Relaxed structures: Fm-3m Al(100) on Cmcm ZrSi(010)

16 cells of Al(100) on 9 of ZrSi(010), with [01-1] along [001]; the film is strained by +0.3% and +0.0% in the plane and −0.1% along its normal. The learned potential PET-MAD placed the film on the substrate, for up to three pairs of terminations. DFT then relaxed up to 6 Å on each side of the interface, with the rest of the substrate held and the rest of the film rigid, and the same atoms of each slab alone.

The interface (Al96Si54Zr54), relaxed in r2SCAN+rVV10:
204
Lattice="11.2517 0 0 0 11.2885 0 0 0 38.4" pbc="T T F"
Si 0.936 3.761 6.587
Si 4.686 3.761 6.587
Si 8.437 3.761 6.587
Si 0.936 7.524 6.587
Si 4.686 7.524 6.587
Si 8.437 7.524 6.587
Si 0.936 11.286 6.587
Si 4.686 11.286 6.587
Si 8.437 11.286 6.587
Zr 2.811 1.879 7.099
Zr 6.562 1.879 7.099
Zr 10.312 1.879 7.099
Zr 2.811 5.642 7.099
Zr 6.562 5.642 7.099
Zr 10.312 5.642 7.099
Zr 2.811 9.405 7.099
Zr 6.562 9.405 7.099
Zr 10.312 9.405 7.099
Zr 0.937 -0.001 9.284
Zr 4.688 -0.001 9.284
Zr 8.438 -0.001 9.284
Zr 0.937 3.762 9.284
Zr 4.688 3.762 9.284
Zr 8.438 3.762 9.284
Zr 0.937 7.525 9.284
Zr 4.688 7.525 9.284
Zr 8.438 7.525 9.284
Si 2.812 1.882 9.885
Si 6.563 1.882 9.885
Si 10.313 1.882 9.885
Si 2.812 5.645 9.885
Si 6.563 5.645 9.885
Si 10.313 5.645 9.885
Si 2.812 9.408 9.885
Si 6.563 9.408 9.885
Si 10.313 9.408 9.885
Si 0.938 1.881 11.446
Si 4.688 1.881 11.446
Si 8.439 1.881 11.446
Si 0.938 5.644 11.446
Si 4.688 5.644 11.446
Si 8.439 5.644 11.446
Si 0.938 9.407 11.446
Si 4.688 9.407 11.446
Si 8.439 9.407 11.446
Zr 2.813 0 12.118
Zr 6.564 0 12.118
Zr 10.314 0 12.118
Zr 2.813 3.763 12.118
Zr 6.564 3.763 12.118
Zr 10.314 3.763 12.118
Zr 2.813 7.526 12.118
Zr 6.564 7.526 12.118
Zr 10.314 7.526 12.118
Zr 0.938 1.881 14.196
Zr 4.688 1.881 14.196
Zr 8.439 1.881 14.196
Zr 0.938 5.644 14.196
Zr 4.688 5.644 14.196
Zr 8.439 5.644 14.196
Zr 0.938 9.407 14.196
Zr 4.688 9.407 14.196
Zr 8.439 9.407 14.196
Si 2.813 0 14.868
Si 6.564 0 14.868
Si 10.314 0 14.868
Si 2.813 3.763 14.868
Si 6.564 3.763 14.868
Si 10.314 3.763 14.868
Si 2.813 7.526 14.868
Si 6.564 7.526 14.868
Si 10.314 7.526 14.868
Si 0.943 0.009 16.448
Si 4.685 0.009 16.448
Si 8.439 0.001 16.427
Si 0.943 3.756 16.448
Si 4.685 3.756 16.448
Si 8.439 3.764 16.426
Si 0.937 7.526 16.427
Si 4.69 7.526 16.425
Si 8.439 7.526 16.509
Zr 10.312 1.882 17.048
Zr 2.814 5.646 17.049
Zr 2.814 9.406 17.047
Zr 2.814 1.882 17.144
Zr 6.568 1.882 17.052
Zr 6.564 5.644 17.071
Zr 10.315 5.644 17.07
Zr 6.564 9.409 17.071
Zr 10.316 9.409 17.07
Zr 8.441 0 19.139
Zr 8.441 3.767 19.136
Zr 0.941 7.528 19.135
Zr 4.69 7.528 19.128
Zr 0.946 0.007 19.199
Zr 4.686 0.006 19.2
Zr 0.945 3.76 19.2
Zr 4.686 3.761 19.201
Zr 8.443 7.529 19.415
Si 10.301 1.885 19.746
Si 2.817 5.665 19.748
Si 2.817 9.391 19.745
Si 6.582 1.884 19.753
Si 6.53 5.615 19.783
Si 10.354 5.613 19.781
Si 6.529 9.441 19.781
Si 10.355 9.444 19.78
Si 2.817 1.884 19.999
Al 6.981 0.314 21.686
Al 9.94 0.304 21.674
Al 6.977 3.47 21.679
Al 9.943 3.479 21.668
Al 1.246 6.048 21.672
Al 4.415 6.041 21.66
Al 1.241 9.027 21.666
Al 4.419 9.033 21.655
Al 1.446 0.501 21.969
Al 4.222 0.504 21.972
Al 1.447 3.285 21.97
Al 4.22 3.282 21.975
Al 7.143 6.213 22.059
Al 9.777 6.215 22.064
Al 7.143 8.863 22.061
Al 9.775 8.86 22.066
Al 8.463 1.894 23.674
Al 2.833 7.539 23.674
Al 5.704 1.894 23.789
Al 11.217 1.894 23.785
Al 2.834 4.774 23.788
Al 2.834 10.302 23.786
Al 2.834 1.893 23.914
Al 0.02 4.717 23.861
Al 5.648 4.718 23.859
Al 8.461 4.677 23.862
Al 0.057 7.538 23.863
Al 5.61 7.538 23.855
Al 0.02 10.358 23.862
Al 5.647 10.357 23.86
Al 8.461 10.397 23.866
Al 8.459 7.538 24.093
Al 1.426 0.478 25.876
Al 4.244 0.478 25.876
Al 7.059 0.499 25.872
Al 9.863 0.499 25.873
Al 1.426 3.31 25.876
Al 4.244 3.31 25.876
Al 7.06 3.29 25.872
Al 9.863 3.29 25.872
Al 1.445 6.132 25.869
Al 4.226 6.132 25.868
Al 7.035 6.109 25.907
Al 9.886 6.109 25.907
Al 1.445 8.945 25.87
Al 4.225 8.945 25.868
Al 7.035 8.967 25.908
Al 9.886 8.968 25.908
Al 0.022 1.894 27.899
Al 2.835 1.894 27.899
Al 5.648 1.894 27.899
Al 8.461 1.894 27.899
Al 0.022 4.716 27.899
Al 2.835 4.716 27.899
Al 5.648 4.716 27.899
Al 8.461 4.716 27.899
Al 0.022 7.538 27.899
Al 2.835 7.538 27.899
Al 5.648 7.538 27.899
Al 8.461 7.538 27.899
Al 0.022 10.361 27.899
Al 2.835 10.361 27.899
Al 5.648 10.361 27.899
Al 8.461 10.361 27.899
Al 1.427 0.482 29.91
Al 4.239 0.482 29.91
Al 7.052 0.482 29.91
Al 9.865 0.482 29.91
Al 1.427 3.304 29.91
Al 4.239 3.304 29.91
Al 7.052 3.304 29.91
Al 9.865 3.304 29.91
Al 1.427 6.126 29.91
Al 4.239 6.126 29.91
Al 7.052 6.126 29.91
Al 9.865 6.126 29.91
Al 1.427 8.948 29.91
Al 4.239 8.948 29.91
Al 7.052 8.948 29.91
Al 9.865 8.948 29.91
Al 0.02 1.891 31.937
Al 2.833 1.891 31.937
Al 5.646 1.891 31.937
Al 8.459 1.891 31.937
Al 0.02 4.713 31.937
Al 2.833 4.713 31.937
Al 5.646 4.713 31.937
Al 8.459 4.713 31.937
Al 0.02 7.535 31.937
Al 2.833 7.535 31.937
Al 5.646 7.535 31.937
Al 8.459 7.535 31.937
Al 0.02 10.357 31.937
Al 2.833 10.357 31.937
Al 5.646 10.357 31.937
Al 8.459 10.357 31.937

The strained slab of Fm-3m Al(100) alone (Al96), relaxed in r2SCAN+rVV10:
96
Lattice="11.2517 0 0 0 11.2885 0 0 0 24" pbc="T T F"
Al 1.436 0.488 6.852
Al 4.249 0.488 6.852
Al 7.062 0.488 6.852
Al 9.875 0.488 6.852
Al 1.436 3.31 6.852
Al 4.249 3.31 6.852
Al 7.062 3.31 6.852
Al 9.874 3.31 6.852
Al 1.436 6.132 6.852
Al 4.249 6.132 6.852
Al 7.062 6.132 6.852
Al 9.875 6.132 6.852
Al 1.436 8.954 6.852
Al 4.249 8.954 6.852
Al 7.062 8.954 6.852
Al 9.874 8.954 6.852
Al 0.029 1.899 8.879
Al 2.842 1.899 8.879
Al 5.655 1.899 8.879
Al 8.468 1.899 8.879
Al 0.029 4.721 8.879
Al 2.842 4.721 8.879
Al 5.655 4.721 8.879
Al 8.468 4.721 8.879
Al 0.029 7.543 8.879
Al 2.842 7.543 8.879
Al 5.655 7.543 8.879
Al 8.468 7.543 8.879
Al 0.029 10.365 8.879
Al 2.842 10.365 8.879
Al 5.655 10.365 8.879
Al 8.468 10.365 8.879
Al 1.436 0.488 10.945
Al 4.249 0.488 10.945
Al 7.062 0.488 10.945
Al 9.875 0.488 10.945
Al 1.436 3.31 10.945
Al 4.249 3.31 10.945
Al 7.062 3.31 10.945
Al 9.875 3.31 10.945
Al 1.436 6.132 10.945
Al 4.249 6.132 10.945
Al 7.062 6.132 10.945
Al 9.875 6.132 10.945
Al 1.436 8.954 10.945
Al 4.249 8.954 10.945
Al 7.062 8.954 10.945
Al 9.875 8.954 10.945
Al 0.03 1.899 13.009
Al 2.843 1.899 13.009
Al 5.656 1.899 13.009
Al 8.469 1.899 13.009
Al 0.03 4.721 13.009
Al 2.843 4.721 13.009
Al 5.656 4.721 13.009
Al 8.469 4.721 13.009
Al 0.03 7.543 13.009
Al 2.843 7.543 13.009
Al 5.656 7.543 13.009
Al 8.469 7.543 13.009
Al 0.03 10.365 13.009
Al 2.843 10.365 13.009
Al 5.656 10.365 13.009
Al 8.469 10.365 13.009
Al 1.434 0.487 15.02
Al 4.247 0.487 15.02
Al 7.06 0.487 15.02
Al 9.873 0.487 15.02
Al 1.434 3.309 15.02
Al 4.247 3.309 15.02
Al 7.06 3.309 15.02
Al 9.873 3.309 15.02
Al 1.434 6.131 15.02
Al 4.247 6.131 15.02
Al 7.06 6.131 15.02
Al 9.873 6.131 15.02
Al 1.434 8.953 15.02
Al 4.247 8.953 15.02
Al 7.06 8.953 15.02
Al 9.873 8.953 15.02
Al 0.028 1.896 17.046
Al 2.841 1.896 17.046
Al 5.654 1.896 17.046
Al 8.467 1.896 17.046
Al 0.028 4.718 17.046
Al 2.841 4.718 17.046
Al 5.654 4.718 17.046
Al 8.467 4.718 17.046
Al 0.028 7.54 17.046
Al 2.841 7.54 17.046
Al 5.654 7.54 17.046
Al 8.467 7.54 17.046
Al 0.028 10.362 17.046
Al 2.841 10.362 17.046
Al 5.654 10.362 17.046
Al 8.467 10.362 17.046
